Relaxed point defects in Mg2CdTe3 (Cc)

Each is one defect in a periodic cell, named by the atoms that it adds and removes. Nearby atoms may have rearranged, and its site needn't be the most stable one. Unless it was free, the lattice is the bulk crystal's, which may come from another functional.

Li in place of one Mg atom (Cd8LiMg15Te24, charge +1), loosely relaxed in r2SCAN+rVV10:
48
Lattice="6.5995 -6.8565 -7.4644 6.5995 6.8565 -7.4644 9.2289 -6.8565 7.4743" pbc="T T T"
Mg 11.929 -1.032 -11.309
Te 10.775 -3.323 -10.351
Te 14.514 -1.192 -10.251
Te 10.594 1.148 -10.26
Mg 10.509 -3.387 -7.629
Mg 14.505 -5.714 -7.512
Mg 10.51 1.14 -7.494
Te 8.851 -5.702 -7.352
Cd 14.412 -1.231 -7.387
Te 17.102 -5.682 -6.559
Te 13.067 -3.544 -6.517
Te 9.263 -1.162 -6.542
Te 13.154 1.18 -6.548
Te 9.219 3.415 -6.534
Mg 13.276 -8.008 -3.756
Mg 5.351 -3.545 -3.849
Mg 13.281 -3.41 -3.755
Mg 9.29 -1.164 -3.769
Cd 5.403 1.159 -3.789
Cd 12.606 1.151 -3.827
Mg 9.291 3.456 -3.76
Mg 17.38 -10.222 -3.683
Cd 17.155 -5.704 -3.737
Cd 9.318 -5.71 -3.059
Te 4.177 -1.237 -2.948
Te 15.883 -8.054 -2.828
Te 7.92 -3.365 -2.753
Te 15.875 -3.37 -2.791
Te 8.06 1.144 -2.819
Te 11.87 -10.158 -2.7
Te 12.045 -5.71 -2.729
Te 11.874 -1.257 -2.718
Cd 3.913 -1.194 -0.173
Cd 15.805 -8.019 0.006
Mg 15.823 -3.406 -0.008
Li 15.297 -12.58 0.143
Mg 11.822 -10.224 0.122
Mg 11.885 -5.724 0.078
Mg 7.835 -3.337 0.059
Cd 11.809 -1.214 0.171
Te 14.43 -10.265 0.914
Te 14.522 -5.676 0.878
Te 14.483 -1.203 0.917
Te 6.517 -1.062 0.943
Te 10.48 -7.944 1.02
Te 10.436 -3.539 1.022
Mg 10.762 -8.064 3.789
Te 9.945 -5.707 5.175

Li in place of one Mg atom (Cd16LiMg31Te48, charge -1), relaxed in r2SCAN+rVV10:
96
Lattice="-15.8285 0 -0.0099 -7.9142 13.713 -0.0049 5.2848 0 -14.9338" pbc="T T T"
Mg -2.616 1.139 -14.935
Mg -10.562 1.187 -14.937
Mg -6.579 3.437 -14.935
Mg 1.394 3.43 -14.928
Cd -10.565 5.642 -14.925
Cd -2.602 5.705 -14.931
Mg -14.495 7.99 -14.936
Mg -6.592 7.981 -14.936
Mg -10.537 10.278 -14.932
Mg -2.621 10.303 -14.928
Cd -14.494 12.577 -14.936
Cd -6.567 12.569 -14.923
Te -7.915 1.171 -14.031
Te 0.003 1.175 -14.025
Te -3.956 3.394 -13.995
Te -7.87 5.712 -13.989
Te 0.054 5.707 -13.987
Te -11.865 8.017 -14.037
Te -3.955 8.028 -14.041
Te -7.912 10.248 -13.998
Te -15.828 10.253 -14
Te -11.817 12.57 -14
Te -3.895 12.578 -13.986
Te -11.875 3.384 -13.949
Cd 0.086 1.147 -11.172
Cd -7.919 1.219 -11.177
Li -11.842 3.4 -11.223
Mg -3.926 3.42 -11.205
Mg -7.928 5.672 -11.191
Mg 0.059 5.722 -11.187
Cd -11.896 7.947 -11.186
Cd -3.937 8.012 -11.204
Mg -15.811 10.29 -11.21
Mg -7.9 10.265 -11.207
Mg -11.862 12.569 -11.214
Mg -3.978 12.619 -11.188
Te -5.219 1.138 -10.267
Te 2.721 1.185 -10.262
Te -9.284 3.473 -10.271
Te -1.315 3.464 -10.267
Te -13.162 5.619 -10.337
Te -5.273 5.689 -10.314
Te -9.19 7.994 -10.271
Te -1.269 8.003 -10.263
Te -13.189 10.318 -10.272
Te -5.277 10.319 -10.267
Te -9.233 12.539 -10.317
Te -17.148 12.552 -10.325
Mg -13.194 1.135 -7.531
Mg -5.27 1.143 -7.488
Mg -9.208 3.436 -7.53
Mg -1.287 3.438 -7.486
Cd -13.179 5.711 -7.549
Cd -5.259 5.698 -7.483
Mg -17.138 8.002 -7.492
Mg -9.238 7.981 -7.494
Mg -13.177 10.293 -7.491
Mg -5.262 10.295 -7.485
Cd -17.139 12.574 -7.496
Cd -9.214 12.555 -7.488
Te -10.559 1.178 -6.574
Te -2.637 1.17 -6.574
Te -14.509 8.029 -6.575
Te -6.601 8.026 -6.575
Te -14.507 3.395 -6.533
Te -6.601 3.391 -6.519
Te -10.511 5.705 -6.529
Te -2.587 5.718 -6.525
Te -10.559 10.244 -6.528
Te -18.474 10.253 -6.533
Te -14.464 12.575 -6.53
Te -6.548 12.568 -6.518
Cd -10.537 1.156 -3.756
Mg -14.491 3.422 -3.76
Mg -10.55 5.712 -3.76
Cd -2.616 1.153 -3.736
Mg -6.578 3.419 -3.74
Mg -2.627 5.714 -3.739
Cd -14.496 8.003 -3.746
Cd -6.582 8.01 -3.739
Mg -18.452 10.279 -3.746
Mg -10.54 10.272 -3.742
Mg -14.506 12.571 -3.746
Mg -6.591 12.574 -3.741
Te -7.869 1.14 -2.788
Te 0.056 1.14 -2.788
Te -11.875 3.464 -2.789
Te -3.967 3.464 -2.79
Te -15.826 5.687 -2.842
Te -7.92 5.685 -2.835
Te -11.824 7.992 -2.789
Te -3.911 7.999 -2.783
Te -15.835 10.319 -2.788
Te -7.923 10.322 -2.783
Te -19.787 12.545 -2.84
Te -11.875 12.539 -2.832
